Relaxed point defects in PtS2 (P-3m1)

Each is one defect in a periodic cell, named by the atoms that it adds and removes. Nearby atoms may have rearranged, and its site needn't be the most stable one. Unless it was free, the lattice is the bulk crystal's, which may come from another functional.

One interstitial H atom (HPt18S36, charge -1), loosely relaxed in r2SCAN+rVV10:
55
Lattice="-10.6573 0 0 -5.3286 -9.2295 0 -5.3286 3.0765 10.253" pbc="T T T"
Pt -14.219 -6.142 0.067
Pt -7.097 -6.145 0.071
H -15.98 -8.207 1.084
S -10.655 -4.143 1.138
S -8.905 -1.144 1.129
S -1.746 -1.148 1.148
S -12.43 -7.221 1.236
S -8.877 -7.22 1.246
S -7.129 -4.061 1.224
S -3.532 -4.062 1.231
S -5.331 -1.046 1.209
S -5.322 -6.747 1.543
S -15.994 -5.088 3.917
S -12.428 -5.127 3.917
S -8.881 -5.126 3.929
S -10.648 -2.062 3.93
S -12.43 1.009 3.915
S -8.873 0.998 3.916
S -14.222 -2.042 3.955
S -7.084 -2.047 3.975
S -5.327 1.01 3.955
Pt -17.755 -6.16 5.139
Pt -14.205 -6.159 5.126
Pt -10.651 -6.156 5.158
Pt -15.977 -3.08 5.2
Pt -12.427 -3.083 5.155
Pt -8.871 -3.084 5.17
Pt -14.198 -0.002 5.178
Pt -10.647 -0.01 5.153
Pt -7.095 -0.003 5.191
S -15.972 -7.182 6.356
S -12.429 -7.168 6.388
S -8.867 -7.176 6.392
S -14.193 -4.136 6.371
S -10.65 -4.112 6.384
S -7.097 -4.14 6.389
S -12.415 -1.039 6.385
S -8.873 -1.038 6.398
S -5.303 -1.02 6.442
S -16.008 0.784 8.776
S -15.985 -5.172 9.025
S -17.786 -2.164 8.979
S -14.192 -2.173 8.979
S -12.435 1.008 8.979
S -8.895 1.009 8.991
S -19.601 -5.124 9.093
S -12.385 -5.125 9.104
S -10.663 -2.066 9.065
Pt -14.217 -0.071 10.139
Pt -7.107 -0.079 10.149
Pt -15.986 -3.14 10.231
Pt -10.662 -0.001 10.24
Pt -15.984 2.909 10.159
Pt -12.452 3.043 10.237
Pt -8.864 3.041 10.25

One interstitial H atom (HPt18S36, atomic moments summing to 0.8 μB), loosely relaxed in r2SCAN+rVV10:
55
Lattice="-10.6573 0 0 -5.3286 -9.2295 0 -5.3286 3.0765 10.253" pbc="T T T"
Pt -14.217 -6.156 0.038
Pt -7.102 -6.157 0.037
S -10.655 -4.156 1.147
S -8.901 -1.133 1.136
S -1.748 -1.133 1.146
S -12.427 -7.229 1.221
S -8.88 -7.226 1.225
S -7.132 -4.076 1.203
S -3.529 -4.082 1.21
S -5.328 -1.058 1.201
H -15.988 -8.19 1.258
S -5.325 -6.794 1.496
S -12.429 -5.124 3.926
S -8.878 -5.123 3.933
S -10.65 -2.059 3.935
S -12.431 1.018 3.927
S -8.875 1.013 3.928
S -5.327 1.019 3.945
S -15.988 -5.079 3.96
S -14.214 -2.044 3.955
S -7.091 -2.047 3.966
Pt -14.202 -6.151 5.147
Pt -17.754 -6.152 5.154
Pt -10.65 -6.153 5.16
Pt -15.978 -3.072 5.201
Pt -12.425 -3.08 5.164
Pt -8.872 -3.081 5.172
Pt -14.2 0.003 5.175
Pt -10.648 -0.005 5.159
Pt -7.097 0.002 5.182
S -15.972 -7.182 6.373
S -12.427 -7.17 6.385
S -8.866 -7.175 6.388
S -14.192 -4.12 6.389
S -10.648 -4.11 6.387
S -7.097 -4.122 6.399
S -12.416 -1.034 6.388
S -8.873 -1.034 6.394
S -5.31 -1.011 6.421
S -16.003 0.832 8.839
S -15.988 -5.182 9.014
S -17.789 -2.16 8.978
S -14.196 -2.161 8.975
S -10.663 -2.073 9.035
S -12.433 0.999 8.973
S -8.895 0.998 8.981
S -19.581 -5.14 9.061
S -12.402 -5.139 9.066
Pt -14.218 -0.076 10.145
Pt -15.985 2.913 10.145
Pt -15.987 -3.147 10.219
Pt -7.105 -0.082 10.152
Pt -10.661 -0.014 10.227
Pt -12.446 3.031 10.229
Pt -8.87 3.031 10.235

One interstitial H atom (HPt39S78, charge +1), loosely relaxed in r2SCAN+rVV10:
118
Lattice="12.4335 3.0765 5.1265 7.1048 6.153 -10.253 -1.7762 9.2295 10.253" pbc="T T T"
H 7.139 8.193 -7.86
S 8.87 7.183 -6.321
S 12.429 7.181 -6.348
Pt 7.101 6.152 -5.092
Pt 10.661 6.151 -5.116
Pt 8.88 9.233 -5.094
Pt 12.431 9.23 -5.118
Pt 15.977 9.227 -5.131
S 5.32 5.12 -3.884
S 8.884 5.123 -3.884
S 7.103 8.205 -3.862
S 10.663 8.204 -3.884
S 14.21 8.204 -3.897
S 17.76 8.195 -3.908
S 8.883 11.289 -3.884
S 3.558 4.103 -1.233
S 7.112 4.102 -1.23
S 5.333 7.179 -1.228
S 8.885 7.178 -1.228
S 12.434 7.178 -1.229
S 15.986 7.181 -1.225
S 7.107 10.25 -1.226
S 10.66 10.255 -1.226
S 14.211 10.257 -1.223
S 17.766 10.261 -1.197
S 5.329 13.327 -1.23
S 8.887 13.327 -1.228
S 12.435 13.331 -1.224
Pt 1.816 3.097 -0.029
Pt 5.341 3.079 -0.009
Pt 3.56 6.159 -0.009
Pt 7.111 6.153 -0.003
Pt 10.66 6.152 -0.002
Pt 14.208 6.153 -0.003
Pt 5.332 9.226 0.003
Pt 8.886 9.227 0
Pt 12.433 9.229 0
Pt 15.98 9.227 0.009
Pt 7.109 12.295 -0.006
Pt 10.66 12.304 0.002
Pt 14.208 12.306 0.007
Pt 17.758 12.309 0.034
Pt 5.33 15.338 -0.025
S 3.564 2.054 1.217
S 1.782 5.133 1.215
S 5.334 5.129 1.223
S 8.885 5.127 1.225
S 12.436 5.127 1.224
S 3.553 8.201 1.225
S 7.112 8.201 1.229
S 10.66 8.203 1.225
S 14.211 8.204 1.224
S 5.329 11.277 1.226
S 8.881 11.28 1.225
S 12.433 11.28 1.229
S 15.977 11.28 1.242
S 7.108 14.347 1.219
S 10.659 14.357 1.228
S 14.21 14.358 1.231
S 17.76 14.369 1.243
S -0.003 4.095 3.928
S 3.544 4.099 3.915
S 7.095 4.101 3.899
S 10.633 4.092 3.87
S 1.775 7.176 3.902
S 5.32 7.181 3.898
S 8.877 7.181 3.896
S 12.43 7.204 3.868
S 3.549 10.258 3.898
S 7.097 10.262 3.897
S 10.652 10.264 3.896
S 14.209 10.26 3.897
S 5.326 13.34 3.915
S 8.876 13.335 3.903
S 12.431 13.332 3.9
S 15.988 13.325 3.9
S 14.203 16.405 3.897
Pt 0 6.16 5.134
Pt 3.549 6.156 5.133
Pt 7.092 6.159 5.118
Pt 10.616 6.178 5.106
Pt 1.774 9.232 5.123
Pt 5.322 9.234 5.124
Pt 8.869 9.238 5.117
Pt 12.43 9.239 5.119
Pt 3.549 12.306 5.131
Pt 7.103 12.309 5.133
Pt 10.656 12.309 5.128
Pt 14.209 12.307 5.127
Pt 12.432 15.381 5.128
Pt 15.983 15.372 5.119
S 12.438 5.128 6.166
S 8.868 5.133 6.347
S 0 8.203 6.348
S 10.646 8.215 6.346
S 5.33 5.133 6.355
S 3.55 8.209 6.353
S 7.098 8.209 6.351
S 1.774 11.279 6.351
S 5.326 11.281 6.355
S 8.879 11.279 6.352
S 12.432 11.282 6.353
S 10.654 14.359 6.353
S 14.21 14.358 6.351
S 8.885 7.176 9.041
S 0.024 10.239 8.991
S 3.56 10.251 9.023
S 7.108 10.253 9.027
S 10.657 10.252 9.027
S 8.883 13.33 9.024
S 12.432 13.333 9.021
Pt 1.785 9.224 10.248
Pt 10.658 12.307 10.249
Pt 5.332 9.228 10.255
Pt 8.882 9.231 10.258
Pt 7.109 12.306 10.252
S 5.331 11.283 11.476
S 8.883 11.283 11.478

One interstitial Cl atom (ClPt18S36, charge -1), loosely relaxed in r2SCAN+rVV10:
55
Lattice="-10.6573 0 0 -5.3286 -9.2295 0 -5.3286 3.0765 10.253" pbc="T T T"
S -5.441 -7.079 0.73
S -8.917 -7.154 1.043
S -12.484 -7.145 1.033
S -7.159 -4.114 1.04
S -3.595 -4.12 1.047
S -10.692 -4.083 1.099
S -8.942 -0.996 1.061
S -5.366 -1.016 1.1
S -1.794 -0.98 1.055
Cl -15.059 -7.726 2.523
S -15.888 -5.183 4.003
S -12.382 -5.185 4.006
S -8.811 -5.155 3.961
S -14.142 -2.087 3.96
S -10.585 -2.053 4.014
S -7.019 -2.059 4.018
S -12.345 0.976 4.027
S -5.256 0.985 4.013
S -8.736 0.918 4.352
Pt -17.682 -6.189 5.225
Pt -10.573 -6.186 5.221
Pt -15.894 -3.128 5.21
Pt -12.367 -3.113 5.207
Pt -8.8 -3.108 5.223
Pt -14.116 -0.044 5.213
Pt -14.114 -6.179 5.346
Pt -10.601 -0.059 5.369
Pt -6.962 -0.064 5.367
S -8.802 -7.218 6.428
S -10.586 -4.133 6.424
S -7.024 -4.135 6.425
S -15.944 -7.191 6.526
S -12.296 -7.202 6.529
S -14.137 -4.087 6.458
S -12.418 -1.097 6.458
S -8.789 -1.112 6.536
S -5.152 -1.122 6.482
S -19.55 -5.13 8.796
S -12.538 -5.122 8.785
S -14.356 -1.968 8.825
S -10.719 -1.985 8.777
S -16.033 -5.105 8.884
S -17.747 -1.998 8.858
S -16.024 1 8.863
S -12.482 1.043 8.887
S -8.92 1.039 8.89
Pt -12.543 -3.036 9.94
Pt -8.908 -3.034 9.95
Pt -10.722 -6.138 9.976
Pt -17.808 -6.135 10.09
Pt -14.261 -6.137 10.091
Pt -16.044 -3.051 10.099
Pt -14.267 0.035 10.103
Pt -10.706 0.012 10.089
Pt -7.14 0.022 10.108

One interstitial Cl atom (ClPt18S36, charge +1), loosely relaxed in r2SCAN+rVV10:
55
Lattice="-10.6573 0 0 -5.3286 -9.2295 0 -5.3286 3.0765 10.253" pbc="T T T"
S -8.884 -1.093 0.726
S -12.422 -7.225 1.038
S -5.355 -7.215 1.046
S -8.888 -7.197 1.124
S -10.643 -4.124 1.084
S -7.133 -4.117 1.086
S -3.558 -4.121 1.123
S -5.373 -1.028 1.077
S -1.747 -1.03 1.08
Cl -8.879 0.024 2.55
S -15.957 -5.074 4.009
S -12.446 -5.066 4.011
S -8.873 -5.071 3.97
S -14.202 -1.994 3.967
S -12.388 1.065 4.017
S -5.356 1.068 4.015
S -10.667 -1.966 4.057
S -7.079 -1.977 4.052
S -8.876 1.13 4.373
Pt -17.75 -6.094 5.218
Pt -10.644 -6.092 5.217
Pt -15.967 -3.012 5.229
Pt -12.427 -3.006 5.236
Pt -8.868 -3.026 5.235
Pt -14.197 0.05 5.209
Pt -14.194 -6.021 5.331
Pt -10.664 0.053 5.371
Pt -7.072 0.053 5.36
S -8.865 -7.134 6.42
S -10.642 -4.056 6.437
S -7.085 -4.057 6.432
S -5.274 -0.996 6.447
S -16.006 -7.075 6.534
S -12.376 -7.078 6.532
S -14.196 -3.982 6.488
S -12.459 -0.998 6.455
S -8.859 -1.036 6.55
S -19.559 -5.08 8.798
S -16.042 0.964 8.814
S -12.412 0.96 8.814
S -15.96 -5.117 8.894
S -12.486 -5.119 8.902
S -17.778 -2.059 8.91
S -14.222 -2.133 8.861
S -10.675 -2.058 8.913
S -8.896 1.018 8.928
Pt -17.755 -6.169 9.978
Pt -10.688 -6.168 9.988
Pt -14.224 -0.093 10.016
Pt -14.221 -6.167 10.139
Pt -15.994 -3.108 10.111
Pt -12.448 -3.102 10.118
Pt -8.894 -3.091 10.113
Pt -10.67 -0.022 10.129
Pt -7.115 -0.023 10.13

One interstitial Cl atom (ClPt18S36, atomic moments summing to 0.8 μB), loosely relaxed in r2SCAN+rVV10:
55
Lattice="-10.6573 0 0 -5.3286 -9.2295 0 -5.3286 3.0765 10.253" pbc="T T T"
S -5.417 -7.122 0.706
S -12.48 -7.146 1.033
S -3.584 -4.131 1.049
S -8.938 -1.001 1.048
S -8.905 -7.157 1.062
S -10.685 -4.089 1.107
S -7.146 -4.11 1.061
S -5.357 -1.018 1.104
S -1.777 -0.989 1.053
Cl -15.078 -7.702 2.532
S -15.895 -5.17 4.014
S -12.4 -5.181 4.009
S -8.819 -5.153 3.957
S -14.149 -2.081 3.955
S -7.031 -2.062 3.999
S -10.592 -2.041 4.012
S -12.353 0.975 4.029
S -5.27 0.987 3.999
S -8.76 0.952 4.356
Pt -17.693 -6.184 5.219
Pt -10.585 -6.185 5.21
Pt -15.907 -3.115 5.206
Pt -12.373 -3.105 5.205
Pt -8.809 -3.105 5.211
Pt -14.13 -0.037 5.209
Pt -6.97 -0.065 5.335
Pt -14.126 -6.169 5.353
Pt -10.601 -0.053 5.359
S -8.813 -7.216 6.417
S -10.59 -4.132 6.416
S -7.033 -4.129 6.416
S -12.415 -1.083 6.446
S -15.959 -7.186 6.529
S -12.3 -7.203 6.524
S -14.145 -4.083 6.451
S -8.785 -1.112 6.524
S -5.177 -1.105 6.465
S -19.532 -5.137 8.786
S -12.533 -5.121 8.79
S -14.327 -1.989 8.849
S -10.719 -1.982 8.79
S -16.02 -5.107 8.898
S -17.747 -2.011 8.868
S -16.017 0.989 8.863
S -12.471 1.034 8.898
S -8.915 1.038 8.899
Pt -10.708 -6.155 9.962
Pt -12.534 -3.03 9.978
Pt -8.904 -3.041 9.956
Pt -17.798 -6.14 10.095
Pt -14.249 -6.138 10.104
Pt -16.032 -3.057 10.107
Pt -14.255 0.021 10.109
Pt -10.696 0.011 10.104
Pt -7.132 0.01 10.11

One interstitial Na atom (NaPt18S36, charge +1), relaxed in r2SCAN+rVV10:
55
Lattice="-10.6573 0 0 -5.3286 -9.2295 0 -5.3286 3.0765 10.253" pbc="T T T"
S -5.338 -7.148 1.029
S -8.863 -1.037 1.036
S -1.811 -1.036 1.034
S -12.453 -7.184 1.132
S -8.88 -7.182 1.131
S -10.665 -4.084 1.13
S -7.118 -4.103 1.123
S -3.556 -4.104 1.122
S -5.338 -1.019 1.128
Na -10.658 0.001 2.561
S -15.982 -5.143 3.99
S -12.434 -5.123 3.997
S -8.872 -5.123 3.997
S -14.193 -2.044 3.988
S -7.11 -2.045 3.99
S -5.324 1.021 3.993
S -10.651 -2.08 4.09
S -12.455 1.038 4.084
S -8.85 1.038 4.087
Pt -10.648 -6.155 5.218
Pt -15.974 -3.078 5.198
Pt -14.211 -0.009 5.248
Pt -7.083 -0.008 5.247
Pt -17.754 -6.144 5.251
Pt -14.198 -6.143 5.251
Pt -12.434 -3.084 5.251
Pt -8.86 -3.084 5.251
Pt -10.647 -0.002 5.339
S -14.211 -4.097 6.435
S -7.076 -4.097 6.431
S -5.315 -1.049 6.429
S -15.971 -7.151 6.496
S -12.402 -7.177 6.461
S -8.885 -7.177 6.459
S -10.642 -4.126 6.461
S -12.448 -1.047 6.494
S -8.838 -1.046 6.495
S -19.528 -5.104 8.88
S -16.003 -5.101 8.945
S -12.481 -5.104 8.88
S -17.764 -2.054 8.938
S -14.243 -2.054 8.942
S -10.676 -2.025 8.913
S -16.005 1 8.877
S -12.434 1.025 8.913
S -8.916 1.027 8.913
Pt -10.671 -6.15 10.034
Pt -17.765 -6.143 10.126
Pt -14.236 -6.142 10.127
Pt -12.459 -3.066 10.123
Pt -8.883 -3.068 10.122
Pt -14.222 -0.008 10.122
Pt -7.119 -0.008 10.122
Pt -16.001 -3.072 10.176
Pt -10.671 0.005 10.155

One interstitial Li atom (LiPt18S36, charge +1), relaxed in r2SCAN+rVV10:
55
Lattice="-10.6573 0 0 -5.3286 -9.2295 0 -5.3286 3.0765 10.253" pbc="T T T"
S -12.438 -7.179 1.203
S -8.883 -7.178 1.204
S -5.332 -7.168 1.152
S -10.659 -4.097 1.202
S -7.11 -4.102 1.203
S -3.552 -4.103 1.199
S -8.875 -1.028 1.157
S -5.332 -1.022 1.204
S -1.789 -1.028 1.153
Li -10.66 0.002 2.56
S -15.987 -5.13 3.915
S -12.437 -5.124 3.92
S -8.88 -5.124 3.921
S -14.208 -2.049 3.915
S -7.107 -2.049 3.92
S -5.329 1.024 3.919
S -10.659 -2.06 3.969
S -12.444 1.029 3.963
S -8.872 1.03 3.966
Pt -10.655 -6.155 5.144
Pt -15.979 -3.079 5.139
Pt -17.756 -6.147 5.158
Pt -14.207 -6.145 5.159
Pt -12.439 -3.081 5.16
Pt -8.87 -3.079 5.161
Pt -14.212 -0.009 5.157
Pt -10.652 -0.001 5.227
Pt -7.094 -0.007 5.158
S -15.977 -7.161 6.406
S -12.417 -7.18 6.381
S -8.88 -7.18 6.378
S -14.203 -4.105 6.367
S -10.649 -4.116 6.381
S -7.094 -4.105 6.361
S -12.443 -1.041 6.405
S -8.853 -1.04 6.408
S -5.32 -1.035 6.36
S -19.532 -5.11 8.966
S -16 -5.117 9.011
S -12.465 -5.11 8.97
S -17.773 -2.047 9.007
S -14.224 -2.046 9.009
S -10.67 -2.036 8.996
S -15.998 1.01 8.964
S -12.438 1.028 8.993
S -8.901 1.028 8.995
Pt -10.663 -6.151 10.146
Pt -17.763 -6.144 10.216
Pt -14.228 -6.143 10.216
Pt -15.994 -3.072 10.233
Pt -12.452 -3.069 10.215
Pt -8.879 -3.072 10.214
Pt -14.218 -0.005 10.214
Pt -10.666 0.005 10.23
Pt -7.109 -0.005 10.214

One interstitial Zn atom (Pt18S36Zn, charge +2), relaxed in r2SCAN+rVV10:
55
Lattice="-10.6573 0 0 -5.3286 -9.2295 0 -5.3286 3.0765 10.253" pbc="T T T"
S -5.337 -7.162 1.12
S -8.884 -1.017 1.124
S -1.795 -1.02 1.119
S -12.434 -7.167 1.167
S -8.898 -7.167 1.164
S -10.665 -4.105 1.167
S -7.118 -4.099 1.175
S -3.554 -4.099 1.174
S -5.337 -1.011 1.173
Zn -10.662 0.008 2.558
S -12.436 -5.129 3.947
S -8.871 -5.13 3.944
S -5.324 1.013 3.946
S -15.981 -5.123 3.955
S -14.213 -2.061 3.955
S -10.653 -2.064 3.999
S -7.091 -2.061 3.955
S -12.433 1.019 3.997
S -8.867 1.022 4.002
Pt -10.648 -6.161 5.167
Pt -17.746 -6.143 5.188
Pt -14.207 -6.143 5.192
Pt -15.978 -3.085 5.19
Pt -12.443 -3.086 5.191
Pt -8.851 -3.089 5.191
Pt -14.212 -0.024 5.19
Pt -7.081 -0.024 5.194
Pt -10.646 -0.009 5.293
S -15.972 -7.161 6.45
S -12.412 -7.186 6.402
S -8.875 -7.185 6.399
S -14.191 -4.115 6.4
S -10.643 -4.121 6.4
S -7.097 -4.119 6.398
S -12.443 -1.051 6.449
S -8.842 -1.053 6.449
S -5.312 -1.029 6.4
S -19.532 -5.101 8.925
S -12.477 -5.099 8.922
S -16.003 1.009 8.926
S -16.006 -5.122 8.973
S -17.784 -2.036 8.974
S -14.221 -2.032 8.976
S -10.674 -2.03 8.971
S -12.444 1.034 8.975
S -8.906 1.034 8.971
Pt -10.673 -6.142 10.081
Pt -17.764 -6.126 10.184
Pt -14.236 -6.127 10.179
Pt -15.998 -3.066 10.184
Pt -12.466 -3.063 10.181
Pt -8.875 -3.065 10.183
Pt -14.23 -0.008 10.186
Pt -10.67 0.009 10.206
Pt -7.111 -0.009 10.183

One interstitial Zn atom (Pt18S36Zn), loosely relaxed in r2SCAN+rVV10:
55
Lattice="-10.6573 0 0 -5.3286 -9.2295 0 -5.3286 3.0765 10.253" pbc="T T T"
S -12.452 -7.196 1.094
S -8.89 -7.164 1.098
S -5.33 -7.193 1.088
S -10.651 -4.125 1.122
S -7.114 -4.115 1.103
S -3.557 -4.109 1.125
S -8.89 -1.011 1.108
S -5.337 -1.021 1.119
S -1.781 -1.021 1.121
Zn -14.221 -8.212 2.171
S -8.864 -5.125 3.945
S -14.206 -2.05 3.944
S -15.94 -5.145 4.01
S -12.448 -5.128 3.997
S -10.653 -2.017 3.988
S -7.101 -2.028 3.984
S -12.394 1.021 4.003
S -5.342 1.026 3.988
S -8.887 1.048 4.313
Pt -17.745 -6.149 5.214
Pt -10.637 -6.144 5.198
Pt -15.972 -3.069 5.197
Pt -12.427 -3.065 5.198
Pt -8.87 -3.078 5.196
Pt -14.2 -0.002 5.193
Pt -14.186 -6.111 5.343
Pt -10.674 -0.02 5.322
Pt -7.067 -0.011 5.297
S -8.864 -7.182 6.413
S -10.64 -4.099 6.411
S -7.088 -4.098 6.415
S -12.466 -1.057 6.445
S -5.282 -1.046 6.427
S -16.019 -7.161 6.534
S -12.355 -7.158 6.512
S -14.191 -4.035 6.465
S -8.862 -1.084 6.499
S -14.245 -2.066 8.846
S -19.553 -5.133 8.855
S -15.992 -5.128 8.898
S -12.462 -5.131 8.898
S -17.773 -2.031 8.912
S -10.681 -2.03 8.905
S -15.997 1.005 8.918
S -12.441 1.015 8.908
S -8.888 1.031 8.929
Pt -17.759 -6.168 10.094
Pt -10.687 -6.169 10.09
Pt -14.222 -6.148 10.141
Pt -15.994 -3.078 10.093
Pt -12.465 -3.054 10.087
Pt -8.897 -3.06 10.092
Pt -14.203 -0.036 10.103
Pt -10.664 0.002 10.144
Pt -7.11 -0.002 10.154

One interstitial Zn atom (Pt18S36Zn, charge +1, atomic moments summing to 0.8 μB), loosely relaxed in r2SCAN+rVV10:
55
Lattice="-10.6573 0 0 -5.3286 -9.2295 0 -5.3286 3.0765 10.253" pbc="T T T"
S -12.459 -7.194 1.075
S -8.892 -7.17 1.121
S -5.332 -7.19 1.064
S -10.656 -4.113 1.13
S -7.113 -4.104 1.126
S -3.558 -4.116 1.115
S -8.893 -0.994 1.083
S -5.344 -1.018 1.116
S -1.775 -1.019 1.112
Zn -14.231 -8.199 2.179
S -14.201 -2.051 3.939
S -15.95 -5.147 4.001
S -12.443 -5.139 3.999
S -8.868 -5.127 3.954
S -10.646 -2.022 3.994
S -7.1 -2.026 3.988
S -12.399 1.016 3.998
S -5.338 1.019 3.992
S -8.874 1.037 4.319
Pt -17.746 -6.155 5.208
Pt -10.637 -6.153 5.202
Pt -15.967 -3.073 5.19
Pt -12.424 -3.07 5.193
Pt -8.866 -3.078 5.2
Pt -14.195 -0.009 5.193
Pt -14.191 -6.117 5.328
Pt -10.67 -0.018 5.315
Pt -7.061 -0.016 5.304
S -8.861 -7.188 6.412
S -10.638 -4.105 6.41
S -7.085 -4.104 6.409
S -14.19 -4.05 6.441
S -12.453 -1.056 6.433
S -5.277 -1.052 6.423
S -16.017 -7.16 6.525
S -12.358 -7.159 6.516
S -8.859 -1.086 6.508
S -19.556 -5.124 8.836
S -15.985 -5.122 8.904
S -12.475 -5.117 8.902
S -14.238 -2.059 8.905
S -17.771 -2.03 8.909
S -10.688 -2.025 8.906
S -16.005 1.006 8.911
S -12.44 1.011 8.909
S -8.893 1.033 8.936
Pt -17.763 -6.161 10.078
Pt -10.689 -6.161 10.072
Pt -14.223 -6.146 10.148
Pt -15.987 -3.07 10.116
Pt -12.471 -3.051 10.116
Pt -8.898 -3.061 10.078
Pt -14.211 -0.03 10.122
Pt -10.668 0.002 10.149
Pt -7.112 -0.002 10.151

One interstitial F atom (FPt18S36, charge -1), loosely relaxed in r2SCAN+rVV10:
55
Lattice="-10.6573 0 0 -5.3286 -9.2295 0 -5.3286 3.0765 10.253" pbc="T T T"
S -5.337 -7.165 1.104
S -7.114 -4.104 1.149
S -8.878 -1.036 1.11
S -1.795 -1.038 1.108
S -12.459 -7.189 1.169
S -8.876 -7.19 1.161
S -10.667 -4.084 1.163
S -3.559 -4.106 1.152
S -5.337 -1.025 1.152
F -10.664 0.014 2.56
S -15.98 -5.143 3.96
S -12.429 -5.121 3.972
S -8.876 -5.124 3.97
S -10.65 -2.063 4.014
S -14.188 -2.04 3.953
S -7.116 -2.039 3.953
S -12.441 1.038 4.01
S -8.864 1.036 4.018
S -5.323 1.027 3.966
Pt -17.759 -6.15 5.216
Pt -10.648 -6.155 5.199
Pt -14.192 -6.149 5.219
Pt -15.973 -3.071 5.162
Pt -12.424 -3.077 5.217
Pt -8.87 -3.08 5.214
Pt -14.203 0.004 5.211
Pt -7.091 0.005 5.211
Pt -10.65 0 5.25
S -15.973 -7.167 6.438
S -12.412 -7.181 6.433
S -8.872 -7.18 6.429
S -14.222 -4.086 6.424
S -10.642 -4.11 6.428
S -7.063 -4.085 6.422
S -5.316 -1.055 6.417
S -12.433 -1.032 6.438
S -8.856 -1.033 6.434
S -19.545 -5.118 8.937
S -12.462 -5.117 8.934
S -17.754 -2.063 8.945
S -10.676 -2.042 8.943
S -16.003 1.016 8.936
S -12.446 1.028 8.947
S -8.905 1.027 8.939
S -15.999 -5.097 8.96
S -14.255 -2.066 8.954
Pt -10.673 -6.153 10.124
Pt -17.773 -6.154 10.161
Pt -14.221 -6.16 10.161
Pt -16.008 -3.076 10.211
Pt -12.446 -3.073 10.16
Pt -8.893 -3.071 10.157
Pt -14.219 -0.002 10.159
Pt -10.668 0.001 10.175
Pt -7.126 -0.002 10.156

One interstitial F atom (FPt18S36, charge +1), loosely relaxed in r2SCAN+rVV10:
55
Lattice="-10.6573 0 0 -5.3286 -9.2295 0 -5.3286 3.0765 10.253" pbc="T T T"
S -12.404 -7.171 1.125
S -5.357 -7.168 1.123
S -10.646 -4.107 1.148
S -7.115 -4.106 1.147
S -8.879 -1.116 1.085
S -8.88 -7.186 1.171
S -3.551 -4.108 1.163
S -5.332 -1.035 1.162
S -1.769 -1.035 1.163
F -14.202 -8.401 2.694
S -15.982 -5.102 3.907
S -12.439 -5.096 3.913
S -8.883 -5.112 3.896
S -14.21 -2.034 3.901
S -10.662 -2.015 3.933
S -7.104 -2.017 3.929
S -12.419 1.028 3.914
S -5.343 1.029 3.917
S -8.878 1.043 4.285
Pt -10.649 -6.136 5.132
Pt -7.103 -6.137 5.13
Pt -15.981 -3.057 5.14
Pt -8.877 -3.072 5.141
Pt -14.204 0.013 5.139
Pt -14.203 -6.077 5.18
Pt -12.435 -3.052 5.153
Pt -10.677 0.002 5.219
Pt -7.072 0.001 5.221
S -8.871 -7.165 6.354
S -16.01 -7.125 6.427
S -12.387 -7.127 6.43
S -14.206 -4.064 6.387
S -10.644 -4.099 6.362
S -7.099 -4.099 6.358
S -8.869 -1.075 6.446
S -12.443 -1.022 6.372
S -5.299 -1.026 6.364
S -14.216 -2.087 8.923
S -16.005 1.017 8.938
S -12.433 1.016 8.939
S -19.546 -5.128 8.955
S -15.989 -5.126 8.969
S -12.446 -5.127 8.969
S -17.767 -2.05 8.959
S -10.67 -2.052 8.96
S -8.89 1.029 8.97
Pt -14.213 -0.027 10.128
Pt -17.763 -6.168 10.167
Pt -14.212 -6.158 10.196
Pt -10.664 -6.168 10.167
Pt -15.983 -3.085 10.172
Pt -12.445 -3.082 10.172
Pt -8.885 -3.077 10.177
Pt -10.662 -0.007 10.184
Pt -7.109 -0.006 10.184

One interstitial F atom (FPt18S36, atomic moments summing to 0.8 μB), loosely relaxed in r2SCAN+rVV10:
55
Lattice="-10.6573 0 0 -5.3286 -9.2295 0 -5.3286 3.0765 10.253" pbc="T T T"
S -12.375 -7.157 1.094
S -8.878 -7.176 1.142
S -5.363 -7.157 1.109
S -10.637 -4.114 1.132
S -7.112 -4.11 1.137
S -8.87 -1.099 1.096
S -5.328 -1.03 1.149
S -3.546 -4.112 1.153
S -1.765 -1.03 1.154
F -14.147 -8.287 2.462
S -12.448 -5.115 3.948
S -8.884 -5.119 3.922
S -14.217 -2.044 3.924
S -7.113 -2.029 3.945
S -12.429 1.026 3.947
S -5.347 1.033 3.937
S -15.978 -5.117 3.951
S -10.671 -2.037 3.95
S -8.902 1.04 4.211
Pt -17.761 -6.145 5.163
Pt -14.208 -6.1 5.243
Pt -10.656 -6.144 5.16
Pt -15.986 -3.062 5.165
Pt -12.443 -3.065 5.17
Pt -8.884 -3.072 5.163
Pt -14.215 0.005 5.154
Pt -10.693 -0.013 5.247
Pt -7.088 -0.003 5.23
S -16.002 -7.157 6.445
S -12.402 -7.154 6.44
S -8.876 -7.175 6.375
S -10.652 -4.101 6.381
S -7.102 -4.099 6.38
S -14.21 -4.036 6.428
S -8.88 -1.054 6.445
S -12.486 -1.047 6.411
S -5.296 -1.032 6.392
S -19.543 -5.128 8.946
S -15.98 -5.13 8.942
S -14.206 -2.066 8.9
S -17.764 -2.045 8.943
S -10.664 -2.049 8.948
S -15.996 1.022 8.942
S -12.431 1.017 8.939
S -12.441 -5.129 8.952
S -8.885 1.025 8.966
Pt -15.974 -3.077 10.138
Pt -12.44 -3.078 10.15
Pt -14.208 -0.02 10.128
Pt -17.755 -6.161 10.152
Pt -14.208 -6.155 10.18
Pt -10.656 -6.159 10.164
Pt -8.878 -3.076 10.16
Pt -10.659 -0.008 10.177
Pt -7.101 -0.006 10.178
